Relaxed structures: Pnma BaCO3(100) on P42/mnm TiO2(101)

1 cell of BaCO3(100) on 2 of TiO2(101), with [010] along [10-1]; the film is strained by +2.9% and +2.5% in the plane and −3.6% along its normal. The learned potential PET-MAD placed the film on the substrate, for up to three pairs of terminations. DFT then relaxed up to 6 Å on each side of the interface, with the rest of the substrate held and the rest of the film rigid, and the same atoms of each slab alone.

The interface (12 Ba, 12 C, 100 O and 32 Ti atoms), relaxed in r2SCAN+rVV10:
156
Lattice="0 5.4581 0 -9.175 0 0 0 0 50.4" pbc="T T F"
O -8.214 1.795 6.503
O -3.626 1.795 6.503
O -7.845 4.523 6.504
O -3.257 4.523 6.504
Ti -8.947 0.342 7.308
Ti -4.359 0.342 7.308
Ti -7.109 3.07 7.308
Ti -2.522 3.07 7.308
O -5.978 1.435 7.948
O -1.391 1.435 7.948
O -5.492 4.165 7.949
O -0.904 4.165 7.949
O -8.252 0.213 8.981
O -3.664 0.213 8.981
O -7.805 2.943 8.981
O -3.218 2.943 8.981
Ti -6.774 1.361 9.661
Ti -2.187 1.361 9.661
Ti -4.694 4.089 9.659
Ti -0.107 4.089 9.659
O -5.501 2.569 10.45
O -0.913 2.569 10.45
O -5.969 5.298 10.45
O -1.381 5.298 10.45
O -7.771 1.347 11.418
O -3.183 1.347 11.418
O -8.284 4.076 11.42
O -3.697 4.076 11.42
Ti -4.588 2.554 12.187
Ti 0 2.554 12.187
Ti -6.881 5.283 12.187
Ti -2.294 5.283 12.187
O -5.485 0.998 12.943
O -0.898 0.998 12.943
O -5.983 3.727 12.943
O -1.396 3.727 12.943
O -8.277 2.507 13.916
O -3.689 2.507 13.916
O -7.779 5.237 13.916
O -3.192 5.237 13.916
Ti -4.588 0.952 14.672
Ti 0 0.952 14.672
Ti -6.881 3.681 14.672
Ti -2.294 3.681 14.672
O -5.983 2.125 15.429
O -1.396 2.125 15.429
O -5.485 4.854 15.429
O -0.898 4.854 15.429
O -8.277 0.905 16.402
O -3.689 0.905 16.402
O -7.779 3.634 16.402
O -3.192 3.634 16.402
Ti -6.881 2.078 17.158
Ti -2.294 2.078 17.158
Ti -4.588 4.807 17.158
Ti 0 4.807 17.158
O -5.983 0.522 17.914
O -1.396 0.522 17.914
O -5.485 3.251 17.914
O -0.898 3.251 17.914
O -7.779 2.032 18.887
O -3.192 2.032 18.887
O -8.277 4.761 18.887
O -3.689 4.761 18.887
Ti -6.881 0.476 19.644
Ti -2.294 0.476 19.644
Ti -4.588 3.205 19.644
Ti 0 3.205 19.644
O -5.478 1.666 20.392
O -0.9 1.673 20.413
O -5.987 4.399 20.42
O -1.405 4.39 20.412
O -3.202 0.426 21.369
O -7.787 0.457 21.373
O -8.269 3.189 21.377
O -3.679 3.162 21.375
Ti -6.915 4.441 22.142
Ti -4.498 1.579 22.168
Ti -9.126 1.708 22.156
Ti -2.389 4.311 22.157
O -0.941 0.066 22.837
O -5.953 2.797 22.827
O -5.475 0.057 22.88
O -1.38 2.811 22.905
O -8.279 1.581 23.838
O -3.647 1.614 23.838
O -7.802 4.319 23.86
O -3.199 4.325 23.901
Ti -6.718 2.629 24.447
Ti -0.183 5.316 24.45
Ti -2.151 2.639 24.657
Ti -4.699 5.36 24.651
O -6.039 1.2 25.244
O -1.152 1.252 25.355
O -0.913 3.935 25.421
O -5.643 3.98 25.382
O -3.785 0.512 26.371
O -3.223 2.69 26.458
C -4.021 1.728 26.819
O -4.948 1.929 27.634
Ba -0.799 2.117 27.807
Ba -5.435 4.617 28.016
O -7.872 0.428 28.79
O -7.919 3.649 28.826
C -8.545 4.786 28.818
O -0.657 4.809 28.798
O -2.54 2.001 29.84
C -3.823 1.988 30.019
O -4.442 0.864 30.14
O -4.458 3.107 30.129
Ba -6.912 1.987 30.913
Ba -2.32 4.729 30.979
O -9.042 0.385 31.935
O -9.021 3.606 31.943
C -8.385 4.725 31.942
O -7.096 4.736 31.884
O -3.224 0.87 32.991
O -5.173 2.007 33.029
C -3.883 1.986 32.984
O -3.251 3.105 32.977
Ba -0.777 1.989 33.953
Ba -5.366 4.722 33.996
O -0.587 4.734 34.931
O -7.835 0.374 34.967
O -7.814 3.599 34.964
C -8.472 4.715 34.972
O -4.431 0.876 36.015
C -3.798 1.995 36.005
O -2.508 1.974 36.038
O -4.456 3.113 36.011
Ba -6.899 1.992 36.978
Ba -2.316 4.719 37.019
O -9.042 0.385 37.983
O -9.021 3.606 37.991
C -8.385 4.725 37.99
O -7.095 4.703 37.955
O -3.224 0.87 39.039
C -3.883 1.986 39.032
O -3.251 3.105 39.024
O -5.173 2.007 39.076
Ba -0.782 1.998 39.977
Ba -5.378 4.724 40.099
O -7.827 0.385 40.927
O -7.827 3.608 40.93
C -8.465 4.726 40.934
O -0.587 4.726 40.889
O -2.515 1.997 42.145
O -4.448 0.876 42.204
C -3.813 1.996 42.166
O -4.449 3.115 42.197
Ba -2.194 4.726 42.944
Ba -7.085 1.994 43.095
O -9.103 0.378 43.848
O -9.104 3.607 43.844
C -8.444 4.721 43.879
O -7.16 4.72 43.877

The strained slab of Pnma BaCO3(100) alone (12 Ba, 12 C and 36 O atoms), relaxed in r2SCAN+rVV10:
60
Lattice="0 5.4581 0 -9.175 0 0 0 0 30.24" pbc="T T F"
O -5.104 1.998 6.741
C -3.82 1.997 6.748
O -3.16 0.88 6.78
O -3.16 3.112 6.781
Ba -5.184 4.726 7.533
Ba -0.899 1.995 7.667
O -7.811 0.386 8.42
O -7.81 3.604 8.423
C -8.447 4.724 8.454
O -0.571 4.723 8.471
O -4.434 0.875 9.686
C -3.795 1.994 9.683
O -2.499 1.995 9.733
O -4.435 3.113 9.68
Ba -6.892 1.996 10.512
Ba -2.307 4.722 10.634
O -7.095 4.739 11.523
O -9.041 0.388 11.571
O -9.02 3.609 11.579
C -8.384 4.728 11.578
O -3.223 0.872 12.626
C -3.882 1.988 12.62
O -3.249 3.107 12.612
O -5.172 2.009 12.664
Ba -0.776 1.991 13.589
Ba -5.365 4.725 13.631
O -7.834 0.377 14.602
O -7.812 3.601 14.6
C -8.471 4.718 14.607
O -0.586 4.737 14.566
C -3.797 1.998 15.641
O -4.455 3.116 15.646
O -4.43 0.878 15.651
O -2.507 1.977 15.674
Ba -6.898 1.995 16.614
Ba -2.315 4.722 16.655
O -9.041 0.388 17.618
O -9.02 3.609 17.626
C -8.384 4.728 17.625
O -7.094 4.706 17.59
O -3.223 0.872 18.674
O -5.172 2.009 18.712
C -3.882 1.988 18.668
O -3.249 3.107 18.66
Ba -0.78 2 19.613
Ba -5.376 4.727 19.734
O -0.585 4.729 20.524
O -7.826 0.388 20.562
O -7.826 3.611 20.565
C -8.463 4.728 20.569
O -4.447 0.878 21.839
C -3.812 1.999 21.801
O -2.514 1.999 21.78
O -4.448 3.118 21.833
Ba -2.193 4.729 22.58
Ba -7.084 1.996 22.73
O -9.101 0.381 23.484
O -9.103 3.61 23.479
C -8.443 4.724 23.515
O -7.159 4.723 23.513
